Relaxed crystal structures

Sc12C5N (C2/m), relaxed in r2SCAN:
{"group": "C2/m", "cell": {"a": 5.738, "b": 9.938, "c": 11.229, "beta": 99.8}, "sites": [["Sc", "4i", 0.1326, 0, 0.3888], ["Sc", "4i", 0.297, 0, 0.8887], ["Sc", "8j", 0.1281, 0.3348, 0.3888], ["Sc", "8j", 0.2041, 0.1663, 0.1112], ["C", "2a", 0, 0, 0], ["C", "4g", 0, 0.3332, 0], ["C", "4h", 0, 0.1667, 0.5], ["N", "2d", 0, 0.5, 0.5]]}
